Relaxed structures from a DFT study of Si3Ge (P-4m2) with Al on 6.25% of the Ge sites (7.5×10²⁰ cm⁻³); ordered alloy, periodic array of neutral dopants, at the undoped r2SCAN lattice

They can include metastable forms, forms that only their symmetry keeps from distorting, and reference structures, such as a clean host or a free molecule. Many lattices were held, and may come from another functional.

A doped cell (1 Al, 15 Ge and 48 Si atoms), relaxed in r2SCAN on the undoped crystal's lattice:
64
Lattice="0 0 -10.9852 7.7711 7.7711 5.4926 7.7711 -7.7711 -5.4926" pbc="T T T"
Si 7.77 -5.816 -15.052
Si 5.836 -5.817 -13.714
Si 9.707 -5.817 -13.716
Si 5.816 -3.88 -12.373
Si 9.727 -3.882 -12.373
Ge 7.771 -3.888 -10.985
Ge 7.77 -0.003 -10.982
Si 7.772 -5.832 -9.581
Si 3.876 -1.936 -9.574
Si 7.771 -1.947 -9.577
Si 11.667 -1.935 -9.574
Si 3.875 1.933 -9.574
Si 7.771 1.942 -9.578
Si 11.668 1.932 -9.575
Si 5.825 -1.948 -8.236
Si 9.718 -1.948 -8.237
Si 5.824 1.945 -8.236
Si 9.718 1.945 -8.238
Si 5.837 -3.898 -6.899
Si 9.705 -3.898 -6.899
Si 1.94 -0.002 -6.895
Si 5.827 -0.002 -6.895
Si 9.715 -0.002 -6.896
Si 13.6 -0.002 -6.894
Si 5.837 3.895 -6.899
Si 9.706 3.894 -6.9
Ge 7.771 -3.888 -5.479
Ge 3.884 -0.003 -5.491
Ge 7.772 -0.003 -5.491
Ge 11.657 -0.002 -5.489
Ge 3.902 3.9 -5.49
Ge 7.772 3.886 -5.48
Ge 11.64 3.899 -5.49
Al 7.771 7.769 -5.49
Si 3.892 -1.957 -4.101
Si 11.65 -1.957 -4.1
Si 7.771 -1.941 -4.091
Si 7.772 1.937 -4.093
Si 3.891 1.952 -4.1
Si 11.65 1.953 -4.099
Si 7.771 5.813 -4.066
Si 1.957 -1.937 -2.758
Si 13.586 -1.938 -2.758
Si 1.955 1.934 -2.758
Si 13.587 1.934 -2.757
Si 5.828 -1.945 -2.745
Si 9.714 -1.946 -2.744
Si 5.829 1.941 -2.746
Si 9.714 1.942 -2.744
Si 5.835 5.814 -2.731
Si 9.707 5.813 -2.731
Si 1.957 -0.002 -1.422
Si 5.832 -0.002 -1.398
Si 9.709 -0.002 -1.397
Si 13.587 -0.001 -1.423
Si 5.817 3.877 -1.388
Si 9.725 3.878 -1.388
Ge 3.886 -0.002 -0.008
Ge 11.657 -0.002 -0.01
Ge 3.869 3.868 0.002
Ge 7.771 3.886 0.002
Ge 11.673 3.866 0.001
Ge 7.771 7.769 0.002
Si 7.771 5.829 1.407
